Relaxed structures: P6/mmm YGa2(10-11) on Fd-3m MgAl2O4(110)

4 cells of YGa2(10-11) on 2 of MgAl2O4(110), with [11-2-3] along [1-10]; the film is strained by +3.6% and −2.6% in the plane and −0.3% along its normal. The learned potential PET-MAD placed the film on the substrate, for up to three pairs of terminations. DFT then relaxed up to 6 Å on each side of the interface, with the rest of the substrate held and the rest of the film rigid, and the same atoms of each slab alone.

The interface (56 Al, 40 Ga, 28 Mg, 112 O and 20 Y atoms), relaxed in r2SCAN+rVV10:
256
Lattice="5.7005 0 0 0 16.1234 0 0 0 48" pbc="T T F"
O 3.697 4.549 7.452
O 3.697 12.611 7.452
O 2.929 1.198 7.657
O 2.929 9.26 7.657
Al 3.006 3.001 7.785
Al 3.006 11.063 7.785
O 1.476 2.97 8.715
Mg 5.477 4.125 8.704
Mg 2.95 5.984 8.651
O 1.476 11.032 8.715
Mg 5.477 12.187 8.704
Mg 2.95 14.045 8.651
Al 1.571 0.89 8.931
O 1.402 7.169 8.86
Al 1.571 8.952 8.931
O 1.402 15.23 8.86
O 4.378 7.204 8.968
O 4.378 15.265 8.968
Al 4.166 0.88 9.073
O 4.21 2.736 9.116
Al 4.166 8.942 9.073
O 4.21 10.797 9.116
O 0.067 0.906 9.991
O 0.067 8.968 9.991
Al 0.059 6.991 10.144
Al 0.059 15.053 10.144
O 2.78 1.151 10.274
O 2.78 9.212 10.274
Al 2.868 3.035 10.419
O 2.862 4.902 10.399
O 0.004 5.119 10.372
Al 2.868 11.097 10.419
O 2.862 12.964 10.399
O 0.004 13.181 10.372
Mg 0.008 1.99 11.655
O 1.563 3.14 11.713
Al 1.419 5.048 11.679
Al 4.286 5.063 11.693
O 1.259 6.923 11.684
O 4.456 6.942 11.704
Mg 0.008 10.051 11.655
O 1.563 11.202 11.713
Al 1.419 13.11 11.679
Al 4.286 13.125 11.693
O 1.259 14.985 11.684
O 4.456 15.004 11.704
O 4.139 3.13 11.765
Mg 2.849 7.974 11.759
O 4.139 11.191 11.765
Mg 2.849 16.036 11.759
O 2.85 4.93 12.967
O 0 5.147 12.967
O 2.85 12.992 12.967
O 0 13.209 12.967
Al 2.85 3.023 13.12
Al 0 7.054 13.12
Al 2.85 11.085 13.12
Al 0 15.116 13.12
O 0 0.899 13.274
O 2.85 1.116 13.274
O 0 8.961 13.274
O 2.85 9.178 13.274
Al 1.425 1.008 14.545
Al 4.275 1.008 14.545
O 1.578 2.915 14.545
O 4.122 2.915 14.545
Mg 0 4.031 14.545
Mg 2.85 6.046 14.545
O 1.272 7.162 14.545
O 4.429 7.162 14.545
Al 1.425 9.069 14.545
Al 4.275 9.069 14.545
O 1.578 10.976 14.545
O 4.122 10.976 14.545
Mg 0 12.093 14.545
Mg 2.85 14.108 14.545
O 1.272 15.224 14.545
O 4.429 15.224 14.545
O 0 0.899 15.817
O 2.85 1.116 15.817
O 0 8.961 15.817
O 2.85 9.178 15.817
Al 2.85 3.023 15.97
Al 0 7.054 15.97
Al 2.85 11.085 15.97
Al 0 15.116 15.97
O 2.85 4.93 16.124
O 0 5.147 16.124
O 2.85 12.992 16.124
O 0 13.209 16.124
Mg 2.85 0 17.396
Mg 0 2.015 17.396
O 1.578 3.131 17.396
O 4.122 3.131 17.396
Al 1.425 5.039 17.396
Al 4.275 5.039 17.396
O 1.272 6.946 17.396
O 4.429 6.946 17.396
Mg 2.85 8.062 17.396
Mg 0 10.077 17.396
O 1.578 11.193 17.396
O 4.122 11.193 17.396
Al 1.425 13.1 17.396
Al 4.275 13.1 17.396
O 1.272 15.007 17.396
O 4.429 15.007 17.396
O 2.85 4.93 18.668
O 0 5.147 18.668
O 2.85 12.992 18.668
O 0 13.209 18.668
Al 2.85 3.023 18.821
Al 0 7.054 18.821
Al 2.85 11.085 18.821
Al 0 15.116 18.821
O 0 0.899 18.974
O 2.85 1.116 18.974
O 0 8.961 18.974
O 2.85 9.178 18.974
Al 1.425 1.008 20.246
Al 4.275 1.008 20.246
O 1.578 2.915 20.246
O 4.122 2.915 20.246
Mg 0 4.031 20.246
Mg 2.85 6.046 20.246
O 1.272 7.162 20.246
O 4.429 7.162 20.246
Al 1.425 9.069 20.246
Al 4.275 9.069 20.246
O 1.578 10.976 20.246
O 4.122 10.976 20.246
Mg 0 12.093 20.246
Mg 2.85 14.108 20.246
O 1.272 15.224 20.246
O 4.429 15.224 20.246
O 0 0.899 21.518
O 2.85 1.116 21.518
O 0 8.961 21.518
O 2.85 9.178 21.518
Al 2.85 3.023 21.671
Al 0 7.054 21.671
Al 2.85 11.085 21.671
Al 0 15.116 21.671
O 2.85 4.93 21.824
O 0 5.147 21.824
O 2.85 12.992 21.824
O 0 13.209 21.824
Mg 2.861 7.974 23.013
Mg 2.84 16.05 23.047
Mg 5.699 2.013 23.111
O 1.566 3.145 23.073
O 4.125 3.134 23.062
Al 1.42 5.046 23.104
Al 4.285 5.043 23.093
O 1.258 6.931 23.083
O 4.453 6.929 23.094
Mg 0.004 10.095 23.087
O 1.577 11.207 23.081
O 4.133 11.215 23.087
Al 1.417 13.115 23.11
Al 4.282 13.116 23.12
O 1.246 14.992 23.106
O 4.446 14.997 23.105
Al 2.846 3.048 24.432
O 2.865 4.925 24.376
O 5.695 5.114 24.413
O 2.841 12.985 24.402
O 2.785 1.16 24.538
O 2.907 9.222 24.487
Al 2.852 11.12 24.455
O 0.008 13.173 24.453
Al 0.018 6.992 24.603
Al 5.694 15.068 24.648
O 0.029 9.003 24.714
O 5.684 0.954 24.769
Al 1.575 8.924 25.695
Al 4.207 9.021 25.732
Al 4.135 0.906 25.762
Al 1.495 0.977 25.814
O 4.173 2.759 25.813
O 1.403 7.174 25.799
O 4.309 15.27 25.849
O 1.563 2.982 25.92
O 4.421 7.28 25.854
O 1.516 10.761 25.878
O 1.322 15.338 25.88
Mg 2.969 6.069 25.999
O 4.12 10.968 25.955
Mg 5.568 4.096 26.096
Mg 0.125 12.114 26.15
Mg 2.774 14.119 26.056
Al 2.953 3.149 27.137
O 2.87 9.094 27.112
O 2.838 1.187 27.172
O 3.864 4.763 27.215
Al 2.742 11.049 27.232
O 2.01 12.75 27.293
Ga 2.958 8.082 28.907
Ga 0.109 15.991 29.11
Ga 1.501 3.899 29.183
Ga 4.584 11.949 29.175
Y 4.163 5.185 29.314
Y 1.439 13.255 29.325
Y 2.739 1.044 29.383
Ga 1.209 6.371 29.532
Y 5.644 9.221 29.639
Ga 5.514 2.255 29.757
Ga 2.795 10.405 29.918
Ga 4.234 14.334 29.876
Ga 4.115 2.911 31.677
Ga 5.697 6.878 31.69
Ga 1.254 11.032 31.703
Ga 2.709 14.998 31.678
Y 2.752 8.117 32.094
Y 5.527 0.033 32.208
Y 1.246 4.054 32.162
Y 4.116 12.137 32.179
Ga 2.74 1.145 32.629
Ga 4.121 5.222 32.557
Ga 5.611 9.187 32.628
Ga 1.337 13.261 32.664
Ga 1.258 1.768 34.415
Ga 2.683 5.799 34.415
Ga 4.108 9.83 34.415
Ga 5.533 13.861 34.415
Y 4.107 2.912 34.857
Y 5.532 6.943 34.857
Y 1.257 10.974 34.857
Y 2.682 15.005 34.857
Ga 5.53 0.025 35.301
Ga 1.255 4.056 35.301
Ga 2.68 8.086 35.301
Ga 4.105 12.117 35.301
Ga 4.024 0.652 37.083
Ga 5.449 4.683 37.083
Ga 1.173 8.714 37.083
Ga 2.598 12.745 37.083
Y 1.19 1.788 37.506
Y 2.615 5.819 37.506
Y 4.04 9.85 37.506
Y 5.465 13.881 37.506
Ga 3.98 2.953 38.012
Ga 5.405 6.984 38.012
Ga 1.13 11.015 38.012
Ga 2.555 15.046 38.012
Ga 2.462 3.598 39.893
Ga 3.887 7.629 39.893
Ga 5.312 11.659 39.893
Ga 1.036 15.69 39.893
Y 3.875 0.682 40.178
Y 5.3 4.713 40.178
Y 1.025 8.744 40.178
Y 2.45 12.775 40.178
Ga 0.73 1.975 40.593
Ga 2.155 6.006 40.593
Ga 3.58 10.037 40.593
Ga 5.005 14.068 40.593

The strained slab of P6/mmm YGa2(10-11) alone (40 Ga and 20 Y atoms), relaxed in r2SCAN+rVV10:
60
Lattice="5.7005 0 0 0 16.1234 0 0 0 25.6" pbc="T T F"
Ga 1.569 3.959 7.056
Ga 2.994 7.99 7.055
Ga 4.419 12.021 7.055
Ga 0.145 16.051 7.056
Y 2.734 1.207 7.431
Y 4.159 5.238 7.431
Y 5.584 9.268 7.431
Y 1.308 13.299 7.431
Ga 5.559 2.326 7.715
Ga 1.284 6.358 7.715
Ga 2.709 10.388 7.715
Ga 4.134 14.419 7.715
Ga 4.064 2.963 9.599
Ga 5.49 6.994 9.6
Ga 1.214 11.025 9.599
Ga 2.638 15.056 9.598
Y 5.479 0.078 10.13
Y 1.204 4.109 10.13
Y 2.629 8.14 10.13
Y 4.054 12.171 10.129
Ga 2.702 1.19 10.585
Ga 4.126 5.221 10.585
Ga 5.552 9.251 10.585
Ga 1.277 13.282 10.585
Ga 1.195 1.814 12.358
Ga 2.62 5.845 12.358
Ga 4.045 9.876 12.358
Ga 5.47 13.907 12.358
Y 4.044 2.958 12.8
Y 5.469 6.989 12.8
Y 1.194 11.02 12.8
Y 2.619 15.051 12.8
Ga 5.467 0.071 13.243
Ga 1.192 4.101 13.243
Ga 2.617 8.132 13.243
Ga 4.042 12.163 13.243
Ga 3.96 0.698 15.025
Ga 5.386 4.729 15.025
Ga 1.11 8.76 15.025
Ga 2.535 12.791 15.025
Y 1.127 1.834 15.448
Y 2.552 5.865 15.448
Y 3.977 9.896 15.448
Y 5.402 13.927 15.448
Ga 3.917 2.999 15.954
Ga 5.342 7.03 15.954
Ga 1.066 11.061 15.954
Ga 2.491 15.092 15.954
Ga 2.398 3.644 17.835
Ga 3.824 7.675 17.835
Ga 5.249 11.706 17.835
Ga 0.973 15.736 17.835
Y 3.812 0.728 18.12
Y 5.237 4.759 18.12
Y 0.961 8.79 18.12
Y 2.386 12.821 18.12
Ga 0.667 2.021 18.535
Ga 2.092 6.052 18.535
Ga 3.517 10.083 18.535
Ga 4.942 14.114 18.535
